Relaxed point defects in CuMg2AlTe4 (Pmn21)

Each is one defect in a periodic cell, named by the atoms that it adds and removes. Nearby atoms may have rearranged, and its site needn't be the most stable one. Unless it was free, the lattice is the bulk crystal's, which may come from another functional.

Cu in place of one Te atom (Al6Cu7Mg12Te23, charge -1), loosely relaxed in r2SCAN+rVV10:
48
Lattice="0 7.6324 -7.2325 8.7362 0 -7.2325 -8.7362 -7.6324 -7.2325" pbc="T T T"
Al 0.012 -1.285 -18.294
Mg 2.236 2.568 -18.184
Te -0.013 1.167 -17.373
Te -2.153 -2.432 -17.331
Cu -0.064 0.573 -14.91
Mg 1.689 -2.004 -14.592
Mg -1.663 -1.799 -14.611
Mg 6.531 5.082 -14.516
Cu -0.006 -6.303 -14.449
Al 4.312 1.171 -14.423
Al -4.404 1.325 -14.44
Te -2.124 -4.915 -13.768
Te 1.948 2.141 -13.664
Te -2.017 2.238 -13.688
Te -4.227 -1.133 -13.486
Te 4.197 -1.253 -13.428
Cu 0.104 -0.739 -13.021
Mg -2.239 -5.023 -10.983
Cu -4.32 -1.233 -10.883
Mg -2.098 2.361 -10.866
Cu 4.404 6.418 -10.877
Mg -6.554 -5.115 -10.812
Al 0.087 -1.322 -10.79
Cu 4.335 -1.294 -10.816
Mg 2.101 2.363 -10.848
Mg 6.56 2.498 -10.785
Te -6.541 -2.414 -10.107
Te -2.216 5.072 -10.079
Te 2.263 5.091 -10.102
Te -4.346 -6.458 -9.855
Te -2.211 -2.463 -9.925
Te 2.271 -2.541 -9.821
Te 4.373 1.128 -9.845
Te -4.378 1.153 -9.84
Te 0.002 1.103 -9.606
Mg 2.327 5.096 -7.291
Mg -2.291 -2.661 -7.161
Al 4.437 1.344 -7.218
Mg 2.168 -2.684 -7.068
Cu -0.04 1.219 -7.041
Te -6.589 -4.97 -6.506
Te 2.18 2.459 -6.371
Te 0.052 6.463 -6.441
Te -2.258 2.439 -6.341
Te -0.066 -1.248 -6.204
Te 4.393 -1.116 -6.227
Al 0.006 -1.347 -3.588
Te 0.015 1.093 -2.601

Cu in place of one Te atom (Al6Cu7Mg12Te23, charge -3), loosely relaxed in r2SCAN+rVV10:
48
Lattice="0 7.6324 -7.2325 8.7362 0 -7.2325 -8.7362 -7.6324 -7.2325" pbc="T T T"
Al 0.04 -1.209 -18.235
Te 0.148 1.316 -17.599
Te -2.109 -2.386 -17.21
Cu -0.011 0.467 -15.24
Mg 1.669 -1.546 -14.712
Cu -0.336 -6.306 -14.501
Al 4.398 1.202 -14.463
Mg 6.536 5.138 -14.47
Mg -1.34 -2.211 -14.363
Te 0.876 -4.057 -13.875
Al -4.489 1.329 -13.779
Te -2.518 -5.177 -13.643
Te -1.84 2.111 -13.625
Te 2.08 2.207 -13.638
Te -3.982 -1.318 -13.472
Cu -0.079 -0.315 -13.101
Mg 2.429 -5.073 -11.77
Al 0.037 -1.256 -10.967
Mg -2.342 -5.137 -10.853
Cu 4.296 -1.291 -10.876
Cu -4.19 -1.174 -10.898
Mg -2.05 2.333 -10.838
Mg 2.093 2.397 -10.829
Mg 6.501 2.546 -10.703
Cu 4.388 6.503 -10.679
Mg -6.525 -5.077 -10.595
Te -6.462 -2.315 -10.175
Te 2.223 -2.629 -10.065
Te -2.238 5.076 -10.047
Te 2.247 5.09 -9.962
Te -2.148 -2.505 -9.912
Te -4.404 1.236 -9.876
Te 4.312 1.094 -9.795
Te -4.409 -6.416 -9.475
Te 0.036 1.089 -9.544
Mg 2.153 -2.728 -7.28
Mg -2.226 -2.801 -7.143
Al 4.133 1.177 -7.139
Mg 2.406 5.089 -7.113
Cu -0.093 1.17 -6.987
Te 0.073 6.513 -6.421
Te -4.445 -1.244 -6.262
Te -2.227 2.483 -6.282
Te -0.042 -1.313 -6.188
Te 2.019 2.441 -6.205
Te 4.276 -1.251 -6.115
Al 0.005 -1.374 -3.554
Te -0.042 1.077 -2.607

Cu in place of one Te atom (Al6Cu7Mg12Te23, charge +2, atomic moments summing to 0.4 μB), loosely relaxed in r2SCAN+rVV10:
48
Lattice="0 7.6324 -7.2325 8.7362 0 -7.2325 -8.7362 -7.6324 -7.2325" pbc="T T T"
Al -0.027 -1.254 -18.079
Te -2.268 -2.348 -17.233
Te -0.139 1.168 -17.067
Mg 2.153 2.629 -17.035
Mg 2.079 -0.825 -14.829
Al -2.797 0.51 -14.785
Cu -0.591 -6.784 -14.652
Cu -0.174 1.008 -14.466
Mg 6.558 5.29 -14.463
Mg -2.343 -2.551 -14.436
Al 4.603 1.324 -14.389
Te 2.192 2.379 -13.796
Te -2.233 -5.193 -13.658
Te -1.978 2.626 -13.478
Te 4.381 -1.059 -13.361
Te -4.41 -1.046 -13.363
Te -0.12 -1.321 -13.331
Mg 2.126 2.36 -10.98
Mg -2.306 -5.088 -10.929
Mg 6.507 2.667 -10.888
Mg -6.572 -4.939 -10.764
Cu -4.393 -1.278 -10.815
Cu 4.378 -1.072 -10.793
Cu 4.377 6.623 -10.807
Al -0.069 -1.237 -10.717
Mg -2.169 2.548 -10.749
Te 2.171 5.074 -10.083
Te -2.255 -2.481 -10.001
Te 2.231 -2.31 -9.992
Te -6.582 -2.343 -9.898
Te -4.328 1.122 -9.787
Te 4.376 1.296 -9.817
Te -0.004 1.173 -9.731
Te -4.405 -6.284 -9.601
Mg -2.253 -2.467 -7.251
Mg 2.308 5.128 -7.284
Mg 2.152 -2.427 -7.199
Cu 0.048 1.284 -7.15
Al 4.267 1.296 -7.183
Te -2.035 2.629 -6.399
Te 2.136 2.538 -6.309
Te -0.058 -1.113 -6.239
Te 4.335 -1.101 -6.155
Te 0.117 6.44 -6.215
Al -0.078 -1.334 -3.645
Cu 2.227 0.014 -2.887
Te -2.288 -2.408 -2.765
Te -0.059 1.132 -2.611

Cu in place of one Te atom (Al6Cu7Mg12Te23, charge -2, atomic moments summing to 0.3 μB), loosely relaxed in r2SCAN+rVV10:
48
Lattice="0 7.6324 -7.2325 8.7362 0 -7.2325 -8.7362 -7.6324 -7.2325" pbc="T T T"
Al 0.028 -1.28 -18.253
Mg 2.232 2.591 -18.19
Te -0.014 1.187 -17.365
Te -2.158 -2.421 -17.323
Cu -0.19 0.578 -14.907
Mg -1.519 -1.899 -14.591
Mg 1.578 -2.247 -14.491
Mg 6.54 5.062 -14.501
Cu -0.008 -6.347 -14.442
Al 4.276 1.192 -14.432
Al -4.371 1.273 -14.425
Te -2.128 -4.966 -13.768
Te 1.955 2.204 -13.664
Te -2.092 2.359 -13.68
Te -4.141 -1.188 -13.509
Te 4.14 -1.233 -13.459
Cu 0.101 -0.731 -13.077
Mg -2.23 -5.011 -10.982
Al 0.089 -1.289 -10.867
Cu 4.332 -1.268 -10.858
Cu -4.313 -1.233 -10.909
Mg -2.102 2.382 -10.874
Mg 2.104 2.388 -10.863
Cu 4.402 6.426 -10.875
Mg -6.54 -5.085 -10.798
Mg 6.558 2.52 -10.786
Te -6.517 -2.401 -10.077
Te -2.219 5.105 -10.062
Te 2.263 5.112 -10.077
Te -4.338 -6.452 -9.858
Te -2.196 -2.438 -9.942
Te -4.378 1.165 -9.852
Te 2.273 -2.506 -9.837
Te 4.371 1.146 -9.841
Te 0.007 1.136 -9.613
Mg 2.365 5.1 -7.26
Mg -2.338 -2.59 -7.169
Al 4.437 1.319 -7.201
Mg 2.181 -2.68 -7.09
Cu -0.029 1.224 -7.055
Te -6.568 -5.072 -6.511
Te 2.184 2.452 -6.361
Te 0.058 6.426 -6.412
Te -2.262 2.414 -6.342
Te -0.052 -1.239 -6.205
Te 4.389 -1.144 -6.229
Al 0.008 -1.333 -3.587
Te 0.014 1.107 -2.606

Cu in place of one Mg atom (Al6Cu7Mg11Te24, charge -1), relaxed in r2SCAN+rVV10:
48
Lattice="0 7.6324 -7.2325 8.7362 0 -7.2325 -8.7362 -7.6324 -7.2325" pbc="T T T"
Al 0.019 -1.199 -18.051
Cu 2.17 2.501 -18.123
Te -2.197 -2.439 -17.273
Te 0.137 1.227 -17.123
Mg -2.177 -2.503 -14.474
Cu 0.009 1.212 -14.536
Al 4.347 1.269 -14.535
Mg 6.547 5.118 -14.485
Cu 0.056 -6.391 -14.443
Mg 2.206 -2.574 -14.448
Al -4.409 1.304 -14.434
Te -2.145 2.441 -13.66
Te -2.143 -5.176 -13.646
Te 2.156 2.46 -13.648
Te 0.02 -1.167 -13.482
Te -4.355 -1.133 -13.44
Mg -6.554 -5.108 -10.85
Mg -2.232 2.464 -10.858
Mg 2.159 2.493 -10.867
Mg 6.557 2.513 -10.865
Cu 4.362 6.419 -10.852
Mg -2.112 -5.133 -10.831
Al 0.055 -1.333 -10.843
Cu 4.307 -1.263 -10.845
Cu -4.375 -1.154 -10.833
Te 2.212 -2.63 -10.1
Te -2.222 5.165 -10.052
Te -6.517 -2.443 -10.023
Te -2.216 -2.44 -10.048
Te 2.213 5.168 -10.032
Te 4.363 1.153 -9.857
Te -4.506 1.262 -9.912
Te -4.355 -6.448 -9.846
Te -0.01 1.109 -9.841
Mg -2.204 -2.523 -7.255
Mg 2.196 -2.533 -7.329
Cu -0.005 1.205 -7.246
Al 4.38 1.275 -7.227
Mg 2.203 5.133 -7.23
Te -2.17 2.449 -6.43
Te 2.152 2.452 -6.418
Te -6.573 -5.183 -6.274
Te 0.01 -1.19 -6.247
Te -4.368 -1.129 -6.221
Te 4.355 -1.147 -6.221
Te -0.004 6.463 -6.231
Al -0.007 -1.281 -3.614
Te 0.005 1.143 -2.589

Cu in place of one Al atom (Al5Cu7Mg12Te24, charge -2), relaxed in r2SCAN+rVV10:
48
Lattice="0 7.6324 -7.2325 8.7362 0 -7.2325 -8.7362 -7.6324 -7.2325" pbc="T T T"
Al -0.012 -1.259 -18.07
Mg 2.199 2.598 -18.056
Te -2.225 -2.462 -17.285
Te -0.004 1.166 -17.099
Cu 0.015 -6.415 -14.469
Mg -2.104 -2.471 -14.474
Mg 2.138 -2.461 -14.469
Cu -0.004 1.141 -14.488
Al 4.342 1.254 -14.471
Mg 6.528 5.112 -14.499
Al -4.35 1.276 -14.443
Te -2.155 -5.171 -13.658
Te -2.142 2.447 -13.629
Te 2.14 2.451 -13.646
Te -4.349 -1.151 -13.45
Te 0.007 -1.186 -13.428
Mg 6.546 2.502 -10.86
Cu 4.358 6.412 -10.862
Mg -6.547 -5.116 -10.846
Mg -2.189 -5.036 -10.835
Cu -4.339 -1.272 -10.838
Cu -0.007 -1.303 -10.84
Cu 4.339 -1.243 -10.832
Mg -2.111 2.461 -10.81
Mg 2.072 2.462 -10.837
Te 2.194 -2.433 -10.054
Te -2.21 5.178 -10.051
Te -6.54 -2.451 -10.049
Te -2.193 -2.448 -10.047
Te 2.222 5.165 -10.042
Te -4.376 1.149 -9.865
Te 4.352 1.185 -9.859
Te -4.358 -6.47 -9.849
Te -0.007 1.086 -9.83
Mg -2.215 -2.532 -7.33
Mg 2.195 -2.535 -7.342
Cu -0.018 1.232 -7.28
Al 4.373 1.28 -7.236
Mg 2.214 5.121 -7.247
Te -6.567 -5.165 -6.419
Te -2.178 2.455 -6.412
Te 2.155 2.456 -6.402
Te -0.004 -1.184 -6.258
Te -4.357 -1.148 -6.204
Te 4.357 -1.14 -6.221
Te -0.006 6.445 -6.249
Al 0.002 -1.3 -3.642
Te 0.004 1.128 -2.61

Cu in place of one Al atom (Al5Cu7Mg12Te24, charge -1, atomic moments summing to 0.7 μB), relaxed in r2SCAN+rVV10:
48
Lattice="0 7.6324 -7.2325 8.7362 0 -7.2325 -8.7362 -7.6324 -7.2325" pbc="T T T"
Al -0.005 -1.262 -18.088
Mg 2.199 2.584 -18.077
Te -2.219 -2.455 -17.295
Te 0.004 1.155 -17.078
Cu 0.007 -6.416 -14.471
Mg -2.141 -2.476 -14.5
Mg 2.148 -2.484 -14.478
Cu -0.015 1.143 -14.475
Al -4.36 1.28 -14.452
Al 4.339 1.256 -14.465
Mg 6.528 5.113 -14.491
Te -2.153 -5.165 -13.661
Te 2.124 2.443 -13.645
Te -2.147 2.46 -13.646
Te -4.357 -1.142 -13.451
Te -0.003 -1.207 -13.432
Mg -2.16 -5.034 -10.853
Cu 0.032 -1.288 -10.854
Mg 6.549 2.501 -10.862
Cu 4.352 6.416 -10.856
Mg -6.553 -5.129 -10.85
Cu -4.352 -1.26 -10.839
Cu 4.356 -1.24 -10.841
Mg 2.087 2.439 -10.836
Mg -2.133 2.464 -10.826
Te -6.531 -2.457 -10.051
Te -2.181 -2.39 -10.066
Te 2.209 -2.433 -10.049
Te 2.222 5.148 -10.043
Te -2.207 5.164 -10.046
Te -4.342 -6.455 -9.856
Te -4.383 1.154 -9.86
Te 4.356 1.173 -9.85
Te -0.035 1.068 -9.794
Mg -2.203 -2.505 -7.314
Mg 2.198 -2.522 -7.319
Cu -0.007 1.227 -7.255
Al 4.371 1.276 -7.227
Mg 2.207 5.123 -7.249
Te -6.578 -5.172 -6.425
Te -2.184 2.453 -6.413
Te 2.152 2.458 -6.406
Te -0.008 6.451 -6.255
Te -4.368 -1.154 -6.207
Te 0.002 -1.179 -6.243
Te 4.36 -1.141 -6.213
Al 0.004 -1.298 -3.625
Te 0.002 1.127 -2.604

Mg in place of one Te atom (Al6Cu6Mg13Te23, charge +4), loosely relaxed in r2SCAN+rVV10:
48
Lattice="0 7.6324 -7.2325 8.7362 0 -7.2325 -8.7362 -7.6324 -7.2325" pbc="T T T"
Al -0.014 -1.264 -18.074
Te -2.241 -2.389 -17.28
Te -0.163 1.167 -17.097
Mg 2.121 2.655 -17.042
Mg -6.45 -0.013 -15.526
Cu -0.393 -6.816 -14.716
Mg 1.999 -1.087 -14.714
Al -2.827 0.757 -14.646
Mg -2.358 -2.697 -14.53
Cu -0.248 1.155 -14.511
Mg 6.566 5.173 -14.465
Al 4.521 1.315 -14.416
Te 2.117 2.388 -13.788
Te -2.15 -5.301 -13.686
Te -4.471 -0.986 -13.527
Te -0.358 -1.157 -13.375
Te -1.978 2.789 -13.429
Te 4.334 -1.056 -13.344
Mg -2.21 -4.975 -10.976
Cu -4.422 -1.119 -10.948
Mg 2.131 2.468 -10.947
Cu 4.329 -1.053 -10.782
Mg 6.517 2.597 -10.837
Cu 4.34 6.508 -10.805
Mg -6.41 -4.916 -10.682
Al -0.115 -1.142 -10.718
Mg -2.15 2.654 -10.652
Te -2.337 -2.384 -10.088
Te 2.162 -2.291 -10.076
Te -6.515 -2.278 -9.957
Te 2.188 5.222 -10.014
Te -4.331 1.216 -9.83
Te 4.343 1.305 -9.804
Te -4.239 -6.425 -9.657
Te 0.014 1.246 -9.701
Mg 2.153 -2.434 -7.27
Mg -2.318 -2.348 -7.338
Mg 2.216 4.698 -7.252
Al 4.349 1.15 -7.192
Cu 0.029 1.23 -7.121
Te -2.066 2.544 -6.363
Te -0.058 -1.167 -6.257
Te 2.214 2.27 -6.171
Te 0.189 6.366 -6.248
Te 4.368 -1.224 -6.146
Al -0.071 -1.279 -3.668
Te -2.282 -2.295 -2.751
Te 0.106 1.2 -2.664

Mg in place of one Te atom (Al6Cu6Mg13Te23, charge -2), loosely relaxed in r2SCAN+rVV10:
48
Lattice="0 7.6324 -7.2325 8.7362 0 -7.2325 -8.7362 -7.6324 -7.2325" pbc="T T T"
Te -0.019 -0.941 -20.713
Mg 2.132 2.472 -18.665
Al 0.008 -1.257 -18.073
Te -2.254 -2.413 -17.293
Te 0.055 1.187 -17.123
Cu 0.199 1.055 -14.556
Mg -2.405 -2.208 -14.452
Mg 6.627 5.095 -14.471
Al 4.374 1.04 -14.435
Mg 1.951 -3.485 -14.285
Te -2.221 -4.986 -13.721
Cu 0.439 -5.669 -13.613
Te 0.075 -1.327 -13.557
Te 2.24 2.368 -13.595
Te -1.795 2.502 -13.64
Te -4.549 -0.673 -13.478
Mg -6.513 -5.083 -11.123
Cu 4.329 6.379 -11.037
Mg -2.199 -5.106 -10.894
Al -0.051 -1.314 -10.922
Cu 4.295 -1.325 -10.894
Cu -4.536 -1.166 -10.886
Mg -2.286 2.515 -10.914
Mg 2.143 2.465 -10.822
Mg 6.621 2.527 -10.793
Te -4.407 -6.497 -10.125
Te 2.111 -2.563 -10.078
Te -2.307 -2.413 -10.09
Te -6.599 -2.537 -9.962
Te -2.192 5.184 -10.032
Te 2.22 5.159 -10.049
Te -0.076 1.108 -9.887
Te 4.397 1.114 -9.925
Te -4.475 1.228 -9.806
Mg -6.128 -6.277 -7.903
Mg 2.171 -2.639 -7.318
Mg -2.166 -2.527 -7.269
Cu -0.033 1.224 -7.296
Al 4.397 1.288 -7.29
Mg 2.211 5.277 -7.198
Te 2.136 2.533 -6.641
Te 4.358 -1.191 -6.377
Te -2.161 2.39 -6.367
Te 0.049 -1.152 -6.285
Al -4.474 -5.014 -6.164
Te -4.52 -1.462 -6.245
Al 0.02 -1.283 -3.658
Te 0.128 1.133 -2.611

Mg in place of one Te atom (Al6Cu6Mg13Te23, charge -4), loosely relaxed in r2SCAN+rVV10:
48
Lattice="0 7.6324 -7.2325 8.7362 0 -7.2325 -8.7362 -7.6324 -7.2325" pbc="T T T"
Mg 2.395 2.442 -18.89
Al 0.01 -1.153 -18.25
Te 0.237 1.256 -17.36
Te -2.126 -2.388 -17.265
Mg 1.71 -1.302 -14.879
Cu -0.279 -6.158 -14.525
Al 4.493 1.261 -14.512
Mg 6.528 5.229 -14.497
Mg -1.416 -2.294 -14.353
Te 1.114 -4.003 -13.869
Cu -0.275 -0.106 -13.773
Al -4.58 1.293 -13.785
Te 2.249 2.386 -13.723
Te -2.431 -5.081 -13.59
Te -4.145 -1.381 -13.532
Te -1.893 2.05 -13.511
Al 0.803 -1.688 -12.309
Mg -1.625 -0.682 -11.51
Cu 4.338 -1.169 -10.953
Mg 2.057 2.399 -10.95
Cu -4.226 -1.315 -10.938
Mg -2.238 -5.296 -10.778
Mg -2.07 2.616 -10.77
Mg 6.539 2.59 -10.831
Mg -6.435 -5.089 -10.718
Cu 4.377 6.48 -10.73
Te -6.519 -2.345 -10.233
Te 2.46 -2.715 -10.128
Te 2.238 5.094 -10.026
Te -4.28 1.133 -9.936
Te 4.328 1.215 -9.852
Te -2.355 -2.757 -9.771
Te -0.036 1.103 -9.764
Te -4.429 -6.49 -9.502
Mg 2.265 -2.621 -7.402
Cu -0.051 1.173 -7.209
Al 4.233 1.299 -7.204
Mg 2.241 5.125 -7.18
Mg -2.216 -2.822 -7.058
Te -2.115 2.554 -6.399
Te 0.017 6.637 -6.425
Te 0.021 -1.273 -6.278
Te -4.334 -1.15 -6.309
Te 2.033 2.45 -6.322
Te 4.314 -1.121 -6.158
Al 0.081 -1.266 -3.642
Te -2.191 -2.327 -2.834
Te 0.009 1.18 -2.646

Mg in place of one Te atom (Al6Cu6Mg13Te23, charge +3, atomic moments summing to 0.4 μB), loosely relaxed in r2SCAN+rVV10:
48
Lattice="0 7.6324 -7.2325 8.7362 0 -7.2325 -8.7362 -7.6324 -7.2325" pbc="T T T"
Al -0.035 -1.259 -18.054
Te -2.296 -2.348 -17.279
Te -0.177 1.17 -17.05
Mg 2.093 2.679 -16.875
Mg -6.42 0.063 -15.435
Al -2.565 0.485 -14.908
Mg 2.048 -0.916 -14.812
Cu -0.441 -6.796 -14.692
Mg -2.365 -2.617 -14.506
Mg 6.575 5.184 -14.496
Cu 0.028 1.169 -14.423
Al 4.596 1.323 -14.388
Te -2.16 -5.245 -13.653
Te 2.243 2.468 -13.715
Te -4.503 -1.018 -13.496
Te -1.985 2.617 -13.532
Te -0.241 -1.212 -13.378
Te 4.352 -1.063 -13.371
Mg -2.269 -4.973 -10.915
Cu -4.501 -1.171 -10.914
Mg 2.13 2.525 -10.858
Mg -6.5 -4.974 -10.806
Cu 4.347 -1.066 -10.809
Mg -2.217 2.579 -10.797
Mg 6.511 2.645 -10.824
Cu 4.288 6.616 -10.802
Al -0.102 -1.162 -10.745
Te -2.34 -2.357 -10.078
Te 2.174 -2.281 -10.035
Te 2.17 5.271 -9.984
Te -6.584 -2.36 -9.934
Te -4.387 1.189 -9.794
Te -0.038 1.245 -9.759
Te 4.359 1.291 -9.813
Te -4.369 -6.315 -9.673
Mg -2.325 -2.488 -7.316
Mg 2.169 -2.364 -7.237
Cu -0.025 1.162 -7.193
Al 4.363 1.183 -7.193
Mg 2.296 4.771 -7.178
Te -2.012 2.572 -6.35
Te -0.103 -1.203 -6.251
Te 2.149 2.254 -6.291
Te 0.167 6.389 -6.234
Te 4.401 -1.189 -6.14
Al -0.104 -1.295 -3.656
Te -2.306 -2.379 -2.784
Te 0.039 1.176 -2.652

Mg in place of one Te atom (Al6Cu6Mg13Te23, charge -1, atomic moments summing to 0.3 μB), relaxed in r2SCAN+rVV10:
48
Lattice="0 7.6324 -7.2325 8.7362 0 -7.2325 -8.7362 -7.6324 -7.2325" pbc="T T T"
Te -0.009 -0.936 -20.718
Mg 2.098 2.422 -18.717
Al -0.002 -1.266 -18.067
Te -2.271 -2.402 -17.305
Te 0.04 1.196 -17.162
Cu 0.223 1.09 -14.59
Mg -2.387 -2.209 -14.476
Al 4.383 1.087 -14.486
Mg 6.603 5.118 -14.482
Mg 1.913 -3.417 -14.312
Cu 0.294 -5.639 -13.694
Te -2.279 -4.956 -13.662
Te 0.068 -1.286 -13.578
Te 2.258 2.402 -13.641
Te -1.776 2.511 -13.628
Te -4.551 -0.72 -13.449
Al -4.398 2.343 -13.383
Mg -6.51 -5.099 -11.065
Cu 4.314 -1.325 -10.966
Cu 4.311 6.485 -10.955
Al -0.019 -1.321 -10.944
Cu -4.517 -1.16 -10.852
Mg -2.155 2.507 -10.855
Mg 2.186 2.484 -10.861
Mg -2.258 -5.091 -10.838
Mg 6.599 2.537 -10.83
Te 2.152 -2.615 -10.171
Te -2.281 -2.392 -10.09
Te -6.594 -2.532 -9.953
Te 2.224 5.169 -10.036
Te -4.444 -6.439 -9.889
Te 0.015 1.082 -9.875
Te 4.407 1.099 -9.938
Te -4.451 1.27 -9.873
Mg -6.365 -6.471 -7.765
Mg 2.213 -2.607 -7.376
Mg -2.152 -2.498 -7.268
Cu -0.005 1.215 -7.282
Al 4.393 1.278 -7.311
Mg 2.192 5.218 -7.195
Te 2.155 2.508 -6.586
Te -2.148 2.398 -6.406
Te -4.517 -1.407 -6.319
Te 0.076 -1.164 -6.289
Te 4.36 -1.152 -6.314
Al 0.024 -1.283 -3.66
Te -2.194 -2.441 -2.816
Te 0.094 1.138 -2.602

Mg in place of one Te atom (Al6Cu6Mg13Te23, charge -3, atomic moments summing to 0.3 μB), loosely relaxed in r2SCAN+rVV10:
48
Lattice="0 7.6324 -7.2325 8.7362 0 -7.2325 -8.7362 -7.6324 -7.2325" pbc="T T T"
Mg 2.25 2.5 -18.678
Al 0.009 -1.262 -18.107
Te -2.261 -2.414 -17.316
Te 0.094 1.184 -17.163
Cu 0.21 1.043 -14.586
Mg -2.358 -2.377 -14.472
Mg 6.63 5.169 -14.506
Al 4.445 1.15 -14.393
Mg 1.97 -3.463 -14.306
Te -2.171 -5.105 -13.702
Te -1.846 2.47 -13.688
Cu 0.578 -5.686 -13.588
Te 0.057 -1.327 -13.565
Te 2.221 2.418 -13.647
Te -8.713 -0.972 -13.511
Te -4.516 -1.031 -13.466
Mg -6.533 -5.107 -11.044
Mg -2.389 2.522 -10.989
Cu 4.308 6.407 -11.028
Mg -2.203 -5.145 -10.869
Al -0.073 -1.308 -10.932
Cu 4.271 -1.279 -10.916
Cu -4.535 -1.218 -10.854
Mg 2.1 2.477 -10.883
Mg 6.638 2.527 -10.836
Te 2.099 -2.516 -10.072
Te -2.301 -2.449 -10.082
Te 2.171 5.161 -10.084
Te -4.417 -6.504 -10.043
Te -6.631 -2.542 -9.948
Te -0.131 1.133 -9.941
Te 4.372 1.171 -9.939
Te -4.462 1.177 -9.777
Mg -5.807 -6.33 -7.558
Cu -0.06 1.193 -7.36
Mg -2.238 -2.556 -7.265
Mg 2.121 -2.587 -7.316
Al 4.393 1.295 -7.296
Mg 2.179 5.135 -7.235
Te 2.102 2.427 -6.591
Te 4.337 -1.183 -6.378
Te -2.087 2.514 -6.408
Te -4.528 -1.326 -6.263
Te -0.034 -1.15 -6.302
Al -4.504 -4.584 -6.07
Al -0.03 -1.247 -3.672
Te -2.228 -2.442 -2.829
Te 0.085 1.135 -2.592

Mg in place of one Cu atom (Al6Cu5Mg13Te24, charge +1), relaxed in r2SCAN+rVV10:
48
Lattice="0 7.6324 -7.2325 8.7362 0 -7.2325 -8.7362 -7.6324 -7.2325" pbc="T T T"
Al 0.001 -1.299 -18.035
Mg 2.194 2.53 -18.02
Te -2.226 -2.453 -17.269
Te 0.004 1.131 -17.089
Mg -2.204 -2.434 -14.493
Mg 2.225 -2.422 -14.486
Cu 0.031 1.203 -14.49
Al -4.295 1.269 -14.473
Al 4.38 1.271 -14.465
Mg 6.488 5.078 -14.529
Mg 0.004 -6.406 -14.436
Te -2.105 2.451 -13.669
Te 2.166 2.451 -13.673
Te -2.298 -5.094 -13.605
Te 0.003 -1.171 -13.472
Te -4.383 -1.119 -13.434
Mg -6.518 -5.09 -10.89
Cu 4.359 -1.219 -10.861
Mg -2.168 2.499 -10.876
Mg 2.157 2.494 -10.889
Mg 6.505 2.537 -10.898
Cu 4.362 6.414 -10.864
Mg -2.185 -5.106 -10.798
Al -0.003 -1.268 -10.843
Cu -4.367 -1.207 -10.849
Te 2.22 5.168 -10.067
Te -6.508 -2.451 -10.03
Te -2.22 -2.443 -10.045
Te 2.215 -2.437 -10.037
Te -4.375 -6.471 -9.855
Te -4.353 1.171 -9.854
Te 4.358 1.168 -9.869
Te -0.002 1.141 -9.829
Mg -2.19 -2.518 -7.262
Mg 2.209 -2.52 -7.254
Al 4.297 1.244 -7.26
Mg 2.262 5.077 -7.295
Cu -0.017 1.194 -7.248
Te -6.446 -5.08 -6.364
Te 2.121 2.442 -6.433
Te -2.151 2.451 -6.433
Te 0.007 -1.19 -6.267
Te -4.334 -1.128 -6.205
Te 4.38 -1.139 -6.212
Te 0.006 6.298 -6.217
Al -0.004 -1.331 -3.659
Te -2.223 -2.458 -2.835
Te -0.003 1.145 -2.732

Al in place of one Te atom (Al7Cu6Mg12Te23, charge +3), loosely relaxed in r2SCAN+rVV10:
48
Lattice="0 7.6324 -7.2325 8.7362 0 -7.2325 -8.7362 -7.6324 -7.2325" pbc="T T T"
Al 0.051 -1.28 -18.045
Te -2.183 -2.43 -17.34
Te -0.122 1.116 -17.097
Mg 2.118 2.585 -16.796
Mg 2.181 -1.589 -14.661
Cu -0.667 -6.698 -14.618
Mg -2.151 -2.477 -14.587
Al -4.22 1.14 -14.561
Cu -0.016 1.197 -14.502
Mg 6.587 5.152 -14.547
Al 4.545 1.32 -14.433
Te 2.204 2.493 -13.763
Te -2.195 2.484 -13.663
Te -2.26 -5.083 -13.615
Te -8.552 -1.176 -13.487
Te -4.353 -1.198 -13.427
Te -0.111 -1.125 -13.383
Mg -6.505 -5.083 -10.883
Cu -4.357 -1.218 -10.851
Mg -2.175 2.519 -10.869
Mg 2.159 2.475 -10.921
Cu 4.398 6.404 -10.92
Mg -2.205 -5.025 -10.842
Al 0.001 -1.235 -10.761
Cu 4.432 -1.154 -10.774
Mg 6.565 2.547 -10.846
Te 2.258 -2.378 -10.062
Te 2.285 5.141 -10.123
Te -6.485 -2.457 -10.013
Te -2.219 -2.409 -10.016
Te -4.356 -6.501 -9.918
Te 4.384 1.235 -9.857
Te -4.329 1.154 -9.828
Te 0.003 1.185 -9.815
Mg 2.331 4.974 -7.375
Mg -2.205 -2.485 -7.251
Mg 2.247 -2.374 -7.256
Al 4.319 1.29 -7.251
Al -6.97 -6.478 -7.208
Cu 0.005 1.201 -7.247
Te 2.12 2.43 -6.397
Te -2.032 2.541 -6.382
Te 0.002 -1.161 -6.241
Te 4.463 -1.103 -6.24
Te -4.274 -1.054 -6.114
Al 0.048 -1.363 -3.647
Te -2.183 -2.447 -2.83
Te 0.073 1.11 -2.585
